Relaxed structures: amorphous Si51B42Li7 oxide

A learned potential made each cell by melting and quenching, and DFT then relaxed it at 0 K.

A cell of the glass, with its volume free (B15Li3O62Si19), relaxed in r2SCAN+rVV10:
99
Lattice="11.1146 0 0 0 11.1146 0 0 0 11.1146" pbc="T T T"
O 10.672 3.243 0.236
O 10.733 7.949 0.196
O 4.622 0.34 0.35
O 5.894 4.454 0.496
B 5.634 10.554 0.575
Si 6.762 3.081 0.683
O 8.231 8.662 0.779
O 3.452 2.271 0.92
B 4.588 1.612 0.992
O 1.912 8.812 0.984
Li 2.822 3.966 1.268
Si 9.747 8.552 1.319
O 8.205 3.295 1.374
O 5.827 2.042 1.5
Si 9.77 2.888 1.53
O 9.853 1.293 1.796
O 10.206 10.034 1.793
O 6.007 10.259 1.868
B 10.307 0.138 2.393
O 3.936 9.341 2.443
O 9.65 7.48 2.528
Si 2.49 8.662 2.47
O 10.465 3.88 2.604
O 2.554 7.085 2.835
B 5.171 9.757 2.814
O 1.841 4.548 3.268
O 10.907 0.245 3.612
O 7.285 8.119 3.641
O 1.552 9.377 3.56
Si 0.316 4.237 3.814
Si 2.69 5.86 3.843
Si 8.665 7.265 3.78
O 4.228 5.426 3.946
O 8.303 5.715 3.958
O 5.554 9.643 4.123
B 7.798 4.541 4.412
Si 0.849 10.482 4.487
O 8.605 3.454 4.596
B 6.498 8.782 4.556
O 6.482 4.374 4.693
O 11.073 5.595 4.66
O 1.946 0.438 4.988
O 0.089 3.084 4.95
O 9.46 7.83 5.059
Si 5.157 5.097 5.237
O 2.125 6.244 5.346
O 8.648 10.329 5.538
O 2.665 2.569 5.741
Si 9.736 3.083 5.685
B 0.816 5.959 5.687
O 0.076 9.734 5.7
O 6.615 8.518 5.902
Si 9.705 9.147 5.946
O 6.819 1.142 6.047
B 1.988 1.388 5.953
O 5.46 6.472 6.009
O 9.476 1.598 6.214
B 3.9 2.83 6.225
O 4.381 4.105 6.219
Si 8.271 0.533 6.401
B 6.485 7.272 6.435
O 4.655 1.789 6.675
B 6.001 1.824 6.915
O 9.628 4.191 6.86
O 0.46 5.964 6.993
O 1.35 1.229 7.142
O 7.397 6.807 7.323
Li 2.903 7.152 7.466
O 9.496 8.617 7.452
O 2.827 8.982 7.594
Si 10.455 5.157 7.868
O 8.253 0.128 7.96
O 6.533 2.489 7.978
Si 8.585 7.502 8.196
Si 1.131 0.604 8.594
O 9.523 6.243 8.615
O 10.819 10.955 8.634
B 2.265 9.37 8.681
O 3.107 6.111 8.902
O 0.01 4.176 8.96
Si 9.361 0.377 9.096
B 6.185 2.951 9.219
O 2.31 10.786 9.152
O 9.592 1.966 9.368
O 5.124 3.807 9.437
O 7.851 8.272 9.392
O 1.43 8.623 9.522
O 1.081 1.853 9.679
Si 10.889 2.835 9.82
B 2.863 5.888 10.14
O 6.958 2.517 10.269
O 8.812 10.64 10.347
Si 7.78 9.394 10.539
B 4.892 4.462 10.645
O 6.274 9.981 10.637
Li 2.834 0.863 10.735
O 1.803 6.408 10.949
Si 1.206 7.913 10.922
O 3.7 5.041 10.981

A cell of the glass, with its volume free (B16Li2O63Si19), relaxed in r2SCAN+rVV10:
100
Lattice="11.0835 0 0 0 11.0835 0 0 0 11.0835" pbc="T T T"
O 8.355 1.533 0.002
O 6.922 10.691 0.165
Si 5.611 0.446 0.613
Si 7.46 2.64 0.809
O 1.982 4.674 0.815
O 7.292 6.376 0.768
O 6.116 1.839 1.273
O 3.437 2.754 1.268
B 3.7 9.745 1.252
O 4.597 10.783 1.629
B 2.723 3.916 1.878
B 7.194 6.98 1.994
O 8.261 3.095 2.125
O 2.833 9.255 2.126
O 10.607 2.855 2.228
O 6.046 7.684 2.284
Li 3.567 1.278 2.553
O 3.667 4.758 2.567
B 9.362 2.537 2.693
O 1.804 3.301 2.832
O 8.259 6.913 2.872
B 0.482 3.416 3.024
B 3.003 9.548 3.534
O 9.184 1.614 3.702
Si 5.341 7.955 3.734
O 2.823 11.048 3.765
O 0.471 0.393 3.929
O 4.373 9.206 3.925
Si 3.754 5.254 4.082
O 0.025 4.055 4.161
O 4.586 6.614 4.181
B 8.53 6.735 4.203
O 1.959 8.848 4.27
B 1.756 0.418 4.453
Si 10.17 0.772 4.663
O 2.28 5.474 4.739
O 6.65 8.207 4.705
O 7.844 5.721 4.867
O 9.571 7.366 4.853
O 4.53 4.232 5.081
O 9.408 10.553 5.236
Si 1.014 4.675 5.302
B 1.821 8.743 5.595
O 1.936 0.982 5.699
O 10.507 1.714 5.992
B 6.501 8.524 6.016
B 7.378 5.585 6.129
O 0.105 5.676 6.143
Si 10.569 7.157 6.131
O 0.655 8.256 6.165
O 5.501 2.241 6.281
O 1.435 3.479 6.32
Si 5.305 3.83 6.417
O 5.092 10.781 6.424
Si 0.963 1.959 6.547
O 6.847 4.369 6.475
O 2.789 9.212 6.464
O 5.308 8.257 6.646
O 7.495 9.238 6.628
Si 8.546 10.433 6.599
O 7.653 0.749 6.652
Si 6.03 0.896 6.934
Li 8.842 2.551 6.909
Si 4.284 9.465 6.969
O 7.385 6.602 7.062
O 9.813 7.142 7.579
O 4.552 4.332 7.761
O 9.528 10.25 7.871
O 1.028 1.604 8.114
O 9.779 3.545 8.146
Si 8.375 6.963 8.312
O 3.645 1.315 8.389
O 6.001 1.022 8.561
O 4.15 9.598 8.577
B 10.664 3.937 8.913
B 4.769 1.057 9.131
O 8.203 8.358 9.127
Si 2.195 1.198 9.153
Si 4.335 4.74 9.32
Si 9.439 9.419 9.289
O 8.185 5.802 9.431
O 2.003 8.211 9.362
O 2.887 5.46 9.509
O 0.511 4.305 9.702
O 10.787 8.675 9.733
Si 2.966 9.457 9.663
O 2.003 10.769 9.659
O 5.576 5.65 9.853
B 0.785 7.859 9.874
O 4.286 3.404 10.227
O 2.221 2.209 10.4
O 9.13 10.509 10.426
O 4.632 0.793 10.454
Si 1.597 5.306 10.499
O 0.706 6.666 10.545
Si 7.043 5.464 10.552
B 8.13 0.189 10.912
B 3.334 2.765 10.998
O 7.185 3.901 10.95
O 3.747 9.293 11.054

A cell of the glass, with its volume free (B15Li3O62Si19), relaxed in r2SCAN+rVV10:
99
Lattice="11.2445 0 0 0 11.2445 0 0 0 11.2445" pbc="T T T"
O 7.005 2.918 0.04
B 8.124 10.941 0.015
Si 3.144 5.097 0.085
B 7.644 4.177 0.246
O 6.707 5.283 0.212
Si 1.63 9.631 0.214
O 5.24 0.975 0.316
O 4.18 6.376 0.263
O 4.251 4.048 0.697
O 2.411 11.002 0.74
B 10.605 2.205 0.882
Si 0.292 4.698 0.914
Si 5.305 5.342 0.948
O 1.797 5.243 0.977
O 7.769 11.098 1.342
O 10.423 0.99 1.456
O 0.197 3.148 1.456
O 1.385 8.64 1.466
O 8.365 4.107 1.556
O 10.504 5.638 1.73
B 2.416 0.5 1.926
Si 5.054 0.982 1.94
O 3.5 1.237 2.253
O 5.451 10.726 2.443
Si 9.13 5.135 2.506
O 5.407 5.642 2.528
O 7.305 8.799 2.59
B 0.588 8.86 2.563
O 10.892 9.866 2.553
Si 7.034 10.382 2.586
Si 11.046 0.217 2.734
O 5.929 2.077 2.711
O 1.388 0.52 2.798
O 8.24 6.429 2.876
B 6.622 2.687 3.72
B 5.602 5.008 3.711
Si 7.939 7.787 3.668
O 0.765 8.103 3.658
O 6.523 4.022 3.902
O 9.629 4.47 3.916
B 1.373 6.936 4.02
O 7.56 10.943 4.005
O 10.334 0.731 4.079
O 0.591 5.843 4.217
O 2.713 6.876 4.263
O 9.3 8.339 4.381
O 7.429 2.024 4.606
B 7.847 0.757 4.802
O 4.892 5.39 4.796
O 6.881 7.593 4.909
Si 10.612 5.145 5.008
Si 3.482 5.905 5.322
B 10.091 0.4 5.384
O 2.584 4.62 5.672
O 8.791 0.514 5.828
O 9.865 6.269 5.909
Si 9.647 7.87 5.909
O -0.001 4.054 6.019
B 7.046 7.956 6.231
O 11.06 11.214 6.222
O 2.667 0.581 6.286
O 10.917 8.633 6.532
O 3.71 9.358 6.579
Si 1.46 4.138 6.724
O 3.732 6.726 6.686
B 2.924 1.846 6.793
O 8.293 8.209 6.762
O 6.293 0.339 7.138
O 4.213 2.186 7.076
O 1.862 2.637 7.131
O 5.996 8.073 7.068
Si 4.411 8.062 7.262
Si 11.224 10.028 7.314
Si 2.949 10.59 7.288
Li 8.001 11.189 7.628
Si 5.15 1.09 7.886
O 1.373 5.245 7.911
O 1.516 10.05 7.852
O 10.154 10.224 8.518
O 3.92 11.243 8.469
O 4.135 8.112 8.855
B 2.059 5.687 8.997
O 5.617 1.911 9.211
O 2.07 7.016 9.379
B 2.991 8.003 9.589
O 2.71 4.781 9.801
O 10.187 7.856 9.839
Si 10.194 9.401 9.986
Li 9.545 6.237 10.065
O 7.521 0.487 10.305
O 8.665 4.461 10.405
O 2.784 9.034 10.483
Li 3.897 10.985 10.458
Si 6.397 1.658 10.588
B 9.832 3.813 10.582
O 10.986 4.619 10.603
O 0.312 10.036 10.677
O 8.988 9.986 10.899
O 9.937 2.49 10.957

A cell of the glass, with its volume free (B16Li2O63Si19), relaxed in r2SCAN+rVV10:
100
Lattice="10.9857 0 0 0 10.9857 0 0 0 10.9857" pbc="T T T"
O 3.087 8.751 0.091
Si 3.76 10.21 0.085
O 1.177 6.824 0.214
O 2.589 0.32 0.317
B 5.494 4.448 0.263
O 0.509 9.272 0.446
O 4.37 3.784 0.581
O 6.697 3.84 0.602
B 2.961 4.047 0.551
Si 9.943 9.58 0.736
O 2.148 2.866 0.833
B 8.113 7.452 0.909
O 6.066 1.564 1.099
O 4.881 10.271 1.235
O 9.151 8.267 1.265
B 6.675 2.748 1.431
Si 2.367 1.439 1.494
O 10.929 5.024 1.466
O 2.646 5.082 1.521
Si 1.312 5.939 1.582
O 10.111 2.489 1.802
O 7.376 6.763 1.823
O 9.825 10.761 1.823
Si 5.164 0.647 2.078
O 1.121 0.955 2.434
O 3.725 1.349 2.399
Si 10.487 1.064 2.511
Si 10.46 3.892 2.539
O 7.251 2.77 2.659
O 1.351 6.796 2.952
B 7.339 6.447 3.14
O 9.188 4.401 3.396
O 5.75 0.243 3.525
O 6.761 5.251 3.497
O 0.699 3.653 3.57
Si 7.66 3.926 3.7
O 9.832 1.149 3.993
B 2.227 6.591 4.004
O 7.867 7.288 4.082
O 3.238 7.468 4.237
O 4.399 9.466 4.327
B 3.201 8.807 4.418
B 4.778 10.774 4.388
O 2.001 9.434 4.638
O 2.131 5.504 4.817
Si 1.553 4.008 4.877
O 2.822 3.011 5.019
O 7.517 3.254 5.143
O 4.207 0.66 5.259
Si 9.504 0.407 5.386
B 7.799 7.146 5.433
O 10.575 10.171 5.521
O 7.986 10.78 5.529
O 1.596 0.833 5.693
Si 3.007 1.597 5.756
Si 1.182 10.242 5.771
O 7.461 5.98 6.093
O 0.604 3.833 6.181
O 8.072 8.221 6.225
B 6.984 3.153 6.38
O 9.733 1.478 6.574
O 5.623 3.102 6.579
Si 7.586 9.68 6.673
O 5.521 7.024 6.905
O 1.763 7.338 7.006
O 6.005 9.591 7.118
B 6.646 6.271 7.173
O 1.607 9.778 7.248
O 3.42 1.809 7.34
B 0.191 4.251 7.404
O 7.796 3.048 7.469
B 1.835 6.15 7.631
Si 9.211 2.356 7.817
Si 5.126 8.339 7.788
B 2.098 8.505 7.787
O 3.595 8.77 7.808
Si 4.775 2.59 7.867
O 0.667 5.412 7.97
O 8.447 10.098 7.962
O 3.007 5.593 8.064
Li 3.202 10.733 8.06
O 10.303 3.519 8.167
O 7 5.914 8.439
O 5.663 1.522 8.682
O 4.33 3.801 8.801
B 3.27 4.643 9.037
O 8.972 1.42 9.119
O 1.503 8.331 9.095
O 5.648 7.988 9.296
Si 8.379 10.91 9.347
B 5.671 0.389 9.432
O 4.459 10.713 9.656
Si 6.481 6.677 9.798
O 6.841 10.871 9.88
Li 0.668 5.207 9.983
O 2.511 4.555 10.152
O 9.284 10.118 10.374
O 5.524 5.685 10.634
O 7.789 7.247 10.578
Si 1.568 8.319 10.671

A cell of the glass, with its volume free (B15Li3O60Si18), relaxed in r2SCAN+rVV10:
96
Lattice="10.983 0 0 0 10.983 0 0 0 10.983" pbc="T T T"
B 10.019 8.235 0.004
O 4.426 5.627 0.052
O 10.588 9.586 0.155
Si 6.25 2.151 0.519
O 9.944 3.285 0.607
O 0.687 1.744 0.814
O 1.648 10.602 0.845
Si 5.644 8.606 0.875
O 8.432 5.455 0.956
B 0.22 2.999 1.076
O 7.352 3.1 1.213
O 6.748 7.461 1.21
O 4.187 7.956 1.166
O 9.351 7.986 1.241
Si 3.873 6.38 1.348
Si 8.702 3.92 1.414
B 1.462 0.819 1.465
O 2.288 6.181 1.544
Si 8.23 6.934 1.582
O 5.437 1.37 1.67
O 0.975 3.894 1.77
O 5.913 9.787 1.927
Si 1.316 5.288 2.477
O 4.7 5.76 2.591
Si 5.458 0.148 2.714
O 1.987 1.053 2.697
O 10.981 6.134 2.911
O 9.164 3.853 2.961
O 8.382 6.804 3.232
O 3.993 10.913 3.352
B 2.7 0.269 3.573
O 2.185 4.99 3.821
B 5.34 5.751 3.764
O 6.53 0.436 3.872
Si 9.819 6.445 3.99
Li 7.195 8.112 4.117
B 8.844 4.078 4.263
O 5.699 4.57 4.316
O 5.618 6.958 4.451
O 2.075 10.815 4.708
O 7.916 3.297 4.878
O 9.425 5.15 4.899
B 2.194 5.757 4.936
O 10.213 7.703 4.906
B 7.207 10.814 4.924
O 7.643 9.581 5.038
O 3.189 6.67 5.216
Si 6.542 3.865 5.508
Si 4.583 7.325 5.685
O 1.142 5.693 5.789
O 4.524 8.928 5.805
O 7.38 0.678 6.061
O 5.621 2.681 6.096
O 0.013 9.933 6.108
Si 1.392 10.808 6.148
Si 10.552 8.393 6.319
O 4.875 0.181 6.51
O 6.949 4.931 6.645
O 1.039 1.332 6.661
Si 6.055 1.28 6.781
B 4.878 9.823 6.784
B 1.305 6.399 6.968
Li 8.307 10.207 7.036
O 5.058 6.665 7.068
O 0.778 7.64 7.093
O 9.247 8.32 7.294
O 2.406 10.164 7.266
B 1.452 1.977 7.807
Si 6.259 5.841 7.782
O 1.162 3.297 7.961
O 2.04 5.839 7.955
O 5.367 9.344 7.989
O 6.304 1.525 8.351
O 7.365 6.838 8.39
Si 8.855 7.407 8.617
O 8.128 0.005 8.755
O 2.148 1.294 8.786
O 9.914 6.175 8.811
Si 2.481 10.682 8.812
Si 1.751 4.515 8.857
O 5.627 4.878 8.892
B 7.212 0.851 9.182
B 5.005 9.612 9.282
O 3.145 4.017 9.464
O 3.905 10.396 9.521
O 1.333 9.866 9.592
B 10.856 6.161 9.845
O 8.96 8.341 9.915
Si 4.604 4.386 10.032
O 0.688 5.043 9.955
Li 8.937 10.252 10.211
O 5.735 9.085 10.311
O 7.034 1.102 10.553
O 5.182 3.073 10.735
O 0.007 7.194 10.696
B 0.857 10.005 10.866

A cell of the glass, with its volume free (B16Li2O63Si19), relaxed in r2SCAN+rVV10:
100
Lattice="11.0522 0 0 0 11.0522 0 0 0 11.0522" pbc="T T T"
O 2.638 7.452 0.037
O 10.778 5.344 0.123
B 1.505 8.18 0.322
O 7.852 8.424 0.348
Si 0.269 3.85 0.471
O 1.802 3.703 0.713
Si 3.541 3.403 1.016
Si 6.279 4.269 0.993
O 3.161 1.797 1.213
Si 8.79 2.751 1.219
O 5.255 3.045 1.165
O 1.512 9.157 1.234
O 7.774 3.966 1.497
O 10.304 3.195 1.564
O 0.903 0.34 1.663
B 7.744 8.685 1.692
O 5.655 5.542 1.787
B 0.738 10.044 1.913
O 8.289 1.442 1.973
O 7.66 9.978 2.104
O 3.531 4.514 2.247
Si 2.266 0.999 2.265
B 4.532 5.37 2.572
O 7.732 7.668 2.607
O 3.092 10.734 2.831
O 10.952 9.598 2.885
Si 7.849 0.253 2.968
O 1.89 1.906 3.576
O 6.432 0.528 3.719
O 4.408 6.125 3.693
B 8.085 7.729 3.934
O 9.053 0.038 4.04
O 4.375 2.225 4.088
B 3.096 10.291 4.127
Si 10.04 9.808 4.204
O 9.132 8.489 4.35
O 3.129 8.951 4.406
Si 5.804 1.735 4.602
O 7.027 2.825 4.656
Si 2.953 1.797 4.809
O 7.379 6.998 4.864
B 4.235 5.812 4.99
O 3.044 0.166 5.148
O 10.957 9.972 5.514
O 4.971 4.809 5.589
O 3.356 6.555 5.726
Si 3.123 8.143 5.823
O 9.315 3.375 5.895
O 2.693 2.656 6.104
Si 7.83 2.802 6.064
O 5.495 1.34 6.171
B 7.536 6.978 6.234
O 1.706 8.335 6.565
O 7.924 1.281 6.698
O 4.419 8.652 6.67
O 8.562 7.597 6.859
Si 0.567 9.442 6.892
O 0.521 2.335 7.024
Si 5.815 4.912 6.955
O 6.642 6.292 7.006
Si 10.363 3.352 7.132
O 6.921 3.696 7.117
B 4.829 9.823 7.196
O 6.188 10.135 7.194
Si 6.514 0.679 7.258
B 1.914 2.684 7.306
O 10.923 4.858 7.359
O 1.269 10.653 7.666
O 3.976 10.721 7.753
O 10.532 8.825 7.897
O 2.017 4.021 7.975
B 1.051 4.961 8.076
O 4.877 4.814 8.249
Si 9.21 7.99 8.278
Si 2.567 0.171 8.408
O 2.474 1.773 8.375
O 9.365 2.954 8.421
O 6.455 1.137 8.842
O 1.149 5.952 9.024
O 8.191 8.931 9.104
Li 7.262 3.058 9.157
O 9.634 6.718 9.193
B 9.748 2.787 9.716
Li 2.297 3.164 9.675
Si 4.849 5.087 9.828
B 6.147 0.236 9.894
O 2.674 10.546 9.906
Si 11.006 6.457 10.015
O 11.036 3.002 10.107
O 4.63 6.658 10.119
O 4.861 0.23 10.327
B 7.708 9.271 10.327
B 3.959 10.243 10.306
O 6.331 4.628 10.417
O 7.087 10.49 10.441
O 3.772 4.088 10.512
O 4.406 8.964 10.489
O 8.73 2.511 10.616
B 3.867 7.694 10.573
O 0.346 7.853 10.732
